Crystal record: Cs2K2CdAsP (R3m)

Cs2K2CdAsP was built from Cs2K2CdP2 (R-3m; itself a constructed crystal) by replacing 50% of the P by As in an ordered pattern.

VASP relaxed the cell in HSE06, with PBE PAW potentials (P, K_sv, As, Cd, Cs_sv), a 450 eV cutoff, Gaussian smearing of 0.02 eV, 25% exact exchange screened at 0.2 1/Å, and energies, forces and stresses corrected to twice the k-points along each axis by r2SCAN's change. A copy was also relaxed with r2SCAN (VASP) and the machine-learned potential SevenNet-l3i5.

Computing times, on virtual CPUs of a shared Intel Xeon server
Method | k-points | One run
HSE06 (VASP) | 2×2×2 | not given
r2SCAN (VASP) | 5×5×5 | not given
MS2 (GPAW) | 5×5×5 | 13 min on 4 CPUs
mBEEF (VASP) | 5×5×5 | not given
DD-r2SCANH (VASP) | 3×3×3 | not given
SevenNet-l3i5 | n/a | under 1 s on 1 CPU
One run is the wall time to compute the 7-atom cell from scratch, at fixed geometry with those k-points, plus any analysis of its bands, orbitals and charges, which differs between methods. One run of DD-r2SCANH (VASP) leaves out the run for its permittivity. Semilocal runs correct the energies, forces and stresses of HSE06 (VASP) for a coarse k-mesh, and a single run's time leaves them out.

The formation energy's elemental references include orthorhombic P. The HSE06 k-mesh is coarse, which can put its gap about 0.1 eV off.

The crystal is trigonal, R3m (No. 160, hexagonal axes), with a = 5.906 Å, c = 29.699 Å. Its sites are As 3a (0, 0, 0.9178); P 3a (0, 0, 0.0826); K 3a (0, 0, 0.6130), 3a (0, 0, 0.3878); Cd 3a (0, 0, 0.0017); Cs 3a (0, 0, 0.7918), 3a (0, 0, 0.2054).

At 0 K, PBEsol in the program VASP finds no imaginary vibration at the zone centre.

Property | HSE06 | r2SCAN | SevenNet-l3i5
Band gap (eV) | 1.25 | 0.94 | n/a
Formation energy (eV/atom) | −0.414 | −0.500 | −0.399
Volume per atom (Å³) | 42.72 | 42.43 | 43.61
Bulk modulus (GPa) | 14 | 15 | 13
Harmonic-mean electron mass (m_e) | n/a | 0.304 | n/a

In HSE06 the gap is indirect; the valence edge is mainly As p and P p. The hybrid DD-r2SCANH in the program VASP disagrees on the band gap, giving 1.74 eV. LDA in the program GPAW disagrees on the volume per atom, giving 38.26 Å³.